Relaxed point defects in FeW2Ge6 (Immm)

Each is one defect in a periodic cell, named by the atoms that it adds and removes. Nearby atoms may have rearranged, and its site needn't be the most stable one. Unless it was free, the lattice is the bulk crystal's, which may come from another functional.

As in place of one W atom (AsFe10Ge60W19, net moment 0.1 μB), relaxed in r2SCAN:
90
Lattice="8.3164 4.9544 4.0545 -8.3164 4.9544 4.0545 0 -0.0014 16.2196" pbc="T T T"
Ge -1.87 1.572 1.34
Ge 1.87 1.572 1.34
Ge 0 0.015 2.696
Ge -3.328 3.362 2.773
Ge 0 3.423 2.816
Ge 3.328 3.362 2.773
W -1.675 1.63 4.045
W 1.675 1.63 4.045
Fe -4.971 4.917 4.07
Fe 4.971 4.917 4.07
Fe -1.691 5.014 4.118
Fe 1.691 5.014 4.118
Ge 0 0.016 5.373
Ge -3.317 3.31 5.36
Ge 0 3.321 5.352
Ge 3.317 3.31 5.36
Ge -1.658 1.639 6.815
Ge 1.658 1.639 6.815
Ge -4.958 4.931 6.802
Ge 4.958 4.931 6.802
Ge -1.662 4.959 6.775
Ge 1.662 4.959 6.775
Ge -1.666 8.271 6.813
Ge 1.666 8.271 6.813
W -3.321 3.329 8.116
W 0 3.341 8.107
W 3.321 3.329 8.116
W -3.325 6.583 8.113
W 0 6.56 8.107
W 3.325 6.583 8.113
Fe 0 9.709 8.119
Ge -1.657 1.647 9.408
Ge 1.657 1.647 9.408
Ge -1.665 4.965 9.445
Ge 1.665 4.965 9.445
Ge -1.667 8.262 9.411
Ge 1.667 8.262 9.411
Ge -4.993 4.965 9.452
Ge 4.993 4.965 9.452
Ge 0 0.025 10.853
Ge -3.331 3.318 10.854
Ge 0 3.324 10.862
Ge 3.331 3.318 10.854
Ge -3.338 6.592 10.874
Ge 0 6.616 10.859
Ge 3.338 6.592 10.874
Fe -5.015 4.979 12.149
Fe -1.7 5.005 12.099
Fe 1.7 5.005 12.099
Fe 5.015 4.979 12.149
W -1.667 1.647 12.173
W 1.667 1.647 12.173
W -1.67 8.305 12.158
W 1.67 8.305 12.158
Ge -3.35 3.376 13.441
Ge 0 3.431 13.407
Ge 3.35 3.376 13.441
Ge 0 0.031 13.53
Ge -3.289 6.576 13.474
Ge 0 6.618 13.453
Ge 3.289 6.576 13.474
Ge -1.875 1.594 14.877
Ge 1.875 1.594 14.877
Ge -1.61 4.929 14.932
Ge 1.61 4.929 14.932
Ge -5.008 4.994 14.869
Ge 5.008 4.994 14.869
Ge -1.667 8.281 14.912
Ge 1.667 8.281 14.912
As 0 2.493 16.219
W -3.393 3.371 16.211
W 3.393 3.371 16.211
W -3.337 6.595 16.217
W 0 6.643 16.215
W 3.337 6.595 16.217
Fe 0 9.897 16.222
Ge -1.608 4.923 17.498
Ge 1.608 4.923 17.498
Ge -4.973 4.964 17.536
Ge 4.973 4.964 17.536
Ge -1.664 8.292 17.515
Ge 1.664 8.292 17.515
Ge -3.262 6.588 18.96
Ge 0 6.623 18.988
Ge 3.262 6.588 18.96
W -1.67 8.316 20.285
W 1.67 8.316 20.285
Ge -3.316 6.604 21.576
Ge 0 6.632 21.586
Ge 3.316 6.604 21.576

As in place of one Fe atom (AsFe9Ge60W20, net moment 1.6 μB), relaxed in r2SCAN:
90
Lattice="8.3164 4.9544 4.0545 -8.3164 4.9544 4.0545 0 -0.0014 16.2196" pbc="T T T"
Ge -3.321 3.29 2.748
Ge -0.04 3.332 2.77
Ge 3.367 3.37 2.79
W -1.694 1.623 4.088
W 1.657 1.634 4.052
As -7.556 4.956 4.056
Fe -4.812 4.951 4.056
Fe -1.648 4.957 4.055
Fe 1.678 4.956 4.056
Fe 5.004 4.956 4.056
Ge -0.015 3.314 5.348
Ge -3.341 3.309 5.352
Ge 3.316 3.299 5.364
Ge 1.73 8.079 6.735
Ge -1.671 1.638 6.82
Ge 1.653 1.637 6.819
Ge -1.693 4.941 6.766
Ge 1.654 4.934 6.767
Ge 5.006 4.932 6.776
Ge -5.004 4.954 6.759
Ge 8.267 4.952 6.815
Ge -1.664 8.267 6.828
W -3.345 3.331 8.114
W -0.016 3.337 8.109
W 3.322 3.33 8.114
W -0.035 6.52 8.11
W 3.334 6.526 8.114
W -3.351 6.554 8.113
Ge -1.68 1.65 9.406
Ge 1.647 1.639 9.404
Ge -1.69 4.941 9.446
Ge 1.652 4.934 9.447
Ge -5.011 4.954 9.44
Ge 8.311 4.953 9.445
Ge -1.668 8.264 9.39
Ge 4.99 4.933 9.458
Ge 1.721 8.077 9.483
Ge -0.006 0.003 10.832
Ge -3.349 3.333 10.873
Ge -0.01 3.313 10.865
Ge 3.31 3.293 10.853
Ge 3.361 6.541 10.903
Ge -3.326 6.601 10.859
Ge -0.039 6.575 10.88
W -1.688 1.647 12.134
W 1.657 1.635 12.168
Fe -5.01 4.955 12.165
Fe -1.706 4.956 12.165
Fe 1.67 4.956 12.165
Fe 5.007 4.955 12.165
Fe 8.291 4.955 12.165
W -1.688 8.265 12.196
W 1.658 8.275 12.163
Ge 3.36 3.37 13.428
Ge -3.326 3.309 13.471
Ge -0.04 3.336 13.451
Ge -3.349 6.578 13.458
Ge -0.01 6.598 13.465
Ge 3.311 6.618 13.477
Ge 1.719 1.835 14.848
Ge -1.667 1.646 14.941
Ge -5.012 4.956 14.891
Ge -1.69 4.97 14.884
Ge 1.652 4.977 14.883
Ge 4.99 4.977 14.873
Ge -1.681 8.261 14.925
Ge 1.647 8.272 14.927
W -3.351 3.357 16.218
W -0.035 3.392 16.221
W 3.333 3.385 16.217
W -3.346 6.579 16.216
W -0.016 6.575 16.222
W 3.322 6.581 16.216
Ge -1.663 1.643 17.502
Ge 8.267 4.958 17.516
Ge -1.672 8.271 17.511
Ge 1.653 8.273 17.511
Ge 1.729 1.832 17.595
Ge -5.005 4.956 17.572
Ge -1.693 4.97 17.564
Ge 1.653 4.978 17.564
Ge 5.007 4.979 17.554
Ge -3.343 6.6 18.98
Ge -0.015 6.597 18.983
Ge 3.316 6.612 18.967
W -1.694 8.288 20.243
W 1.656 8.276 20.278
Ge 3.367 6.541 21.54
Ge -3.322 6.62 21.582
Ge -0.04 6.579 21.56

As in place of one Ge atom (AsFe10Ge59W20, net moment 0.1 μB), relaxed in r2SCAN:
90
Lattice="8.3164 4.9544 4.0545 -8.3164 4.9544 4.0545 0 -0.0014 16.2196" pbc="T T T"
Ge -3.326 3.316 2.761
Ge 0 3.323 2.759
Ge 3.326 3.316 2.761
W -1.652 1.603 4.05
W 1.652 1.603 4.05
Fe -4.994 4.955 4.056
Fe -1.664 4.955 4.054
Fe 1.664 4.955 4.054
Fe 4.994 4.955 4.056
Ge -3.326 3.319 5.347
Ge 0 3.317 5.348
Ge 3.326 3.319 5.347
Ge 0 0 5.452
Ge -1.67 1.646 6.821
Ge 1.67 1.646 6.821
Ge -4.987 4.953 6.769
Ge -1.663 4.957 6.773
Ge 1.663 4.957 6.773
Ge 4.987 4.953 6.769
Ge -1.662 8.27 6.808
Ge 1.662 8.27 6.808
Fe 0 0.001 8.121
W -3.329 3.337 8.111
W 0 3.34 8.108
W 3.329 3.337 8.111
W -3.331 6.572 8.109
W 0 6.579 8.111
W 3.331 6.572 8.109
Ge -1.662 1.641 9.407
Ge 1.662 1.641 9.407
Ge -4.991 4.955 9.447
Ge -1.664 4.955 9.446
Ge 1.664 4.955 9.446
Ge 4.991 4.955 9.447
Ge -1.684 8.253 9.392
Ge 1.684 8.253 9.392
Ge 0 -0.002 10.826
Ge -3.327 3.311 10.868
Ge 0 3.31 10.867
Ge 3.327 3.311 10.868
Ge -3.326 6.592 10.876
Ge 0 6.584 10.872
Ge 3.326 6.592 10.876
As 0 9.907 10.875
W -1.663 1.617 12.162
W 1.663 1.617 12.162
Fe -4.992 4.953 12.163
Fe -1.664 4.954 12.163
Fe 1.664 4.954 12.163
Fe 4.992 4.953 12.163
W -1.652 8.305 12.162
W 1.652 8.305 12.162
Ge 0 -0.001 13.495
Ge -3.328 3.312 13.457
Ge 0 3.312 13.456
Ge 3.328 3.312 13.457
Ge -3.329 6.591 13.461
Ge 0 6.593 13.461
Ge 3.329 6.591 13.461
Ge -1.662 1.636 14.92
Ge 1.662 1.636 14.92
Ge -1.663 4.95 14.881
Ge 1.663 4.95 14.881
Ge -4.991 4.953 14.88
Ge 4.991 4.953 14.88
Ge -1.67 8.259 14.926
Ge 1.67 8.259 14.926
Fe 0 0 16.211
W -3.327 3.335 16.217
W 0 3.327 16.222
W 3.327 3.335 16.217
W -3.326 6.569 16.216
W 0 6.569 16.217
W 3.326 6.569 16.216
Ge -1.684 1.658 17.506
Ge 1.684 1.658 17.506
Ge -1.663 8.268 17.512
Ge 1.663 8.268 17.512
Ge -4.989 4.953 17.553
Ge -1.664 4.953 17.554
Ge 1.664 4.953 17.554
Ge 4.989 4.953 17.553
Ge -3.327 6.593 18.978
Ge 0 6.595 18.979
Ge 3.327 6.593 18.978
W -1.663 8.29 20.271
W 1.663 8.29 20.271
Ge -3.326 6.596 21.569
Ge 0 6.596 21.568
Ge 3.326 6.596 21.569
